Relaxed point defects in GaRh2O6 (P42/mnm)

Each is one defect in a periodic cell, named by the atoms that it adds and removes. Nearby atoms may have rearranged, and its site needn't be the most stable one. Unless it was free, the lattice is the bulk crystal's, which may come from another functional.

One O vacancy (Ga8O47Rh16, net moment 0.5 μB), relaxed in r2SCAN:
71
Lattice="-0.0026 -8.9662 0 -8.9662 -0.0026 0 0 0 -9.1749" pbc="T T T"
O -5.381 -8.094 -7.662
O -0.799 -8.043 -7.697
O -8.094 -5.381 -7.662
O -3.613 -5.363 -7.651
O -5.363 -3.613 -7.651
O -8.043 -0.799 -7.697
Rh -6.697 -6.697 -7.594
Rh -2.236 -6.711 -7.638
O -0.888 -3.616 -7.65
Rh -2.269 -2.269 -7.624
Rh -6.711 -2.236 -7.638
O -3.616 -0.888 -7.65
Rh -8.957 -8.957 -6.137
O -7.586 -7.586 -6.09
O -3.097 -7.611 -6.12
O -1.365 -5.853 -6.104
O -5.843 -5.843 -6.09
Rh -4.477 -4.477 -6.13
Rh -0.002 -4.483 -6.129
O -7.611 -3.097 -6.12
O -3.117 -3.117 -6.08
O -5.853 -1.365 -6.104
O -1.36 -1.36 -6.127
Rh -4.483 -0.002 -6.129
O -5.335 -8.09 -4.587
O -0.859 -8.11 -4.587
Ga -6.751 -6.751 -4.587
Ga -2.243 -6.738 -4.587
O -3.622 -5.361 -4.587
O -8.09 -5.335 -4.587
O -5.361 -3.622 -4.587
O -0.854 -3.608 -4.587
Ga -6.738 -2.243 -4.587
Ga -2.214 -2.214 -4.587
O -8.11 -0.859 -4.587
O -3.608 -0.854 -4.587
O -7.586 -7.586 -3.085
O -3.097 -7.611 -3.055
O -1.365 -5.853 -3.071
O -5.843 -5.843 -3.084
O -7.611 -3.097 -3.055
O -3.117 -3.117 -3.095
O -5.853 -1.365 -3.071
Rh -8.957 -8.957 -3.037
Rh -4.477 -4.477 -3.045
Rh -0.002 -4.483 -3.046
O -1.36 -1.36 -3.048
Rh -4.483 -0.002 -3.046
Rh -6.697 -6.697 -1.581
Rh -2.269 -2.269 -1.551
O -5.381 -8.094 -1.513
O -0.799 -8.043 -1.478
Rh -2.236 -6.711 -1.537
O -8.094 -5.381 -1.513
O -3.613 -5.363 -1.524
O -5.363 -3.613 -1.524
O -0.888 -3.616 -1.525
Rh -6.711 -2.236 -1.537
O -3.616 -0.888 -1.525
O -8.043 -0.799 -1.478
O -3.096 -7.591 0
O -5.87 -5.87 0
O -1.376 -5.836 0
Ga -4.496 -4.496 0
Ga -0.006 -4.456 0
O -7.591 -3.096 0
O -3.134 -3.134 0
O -5.836 -1.376 0
O -1.431 -1.431 0
Ga -0.138 -0.138 0
Ga -4.456 -0.006 0
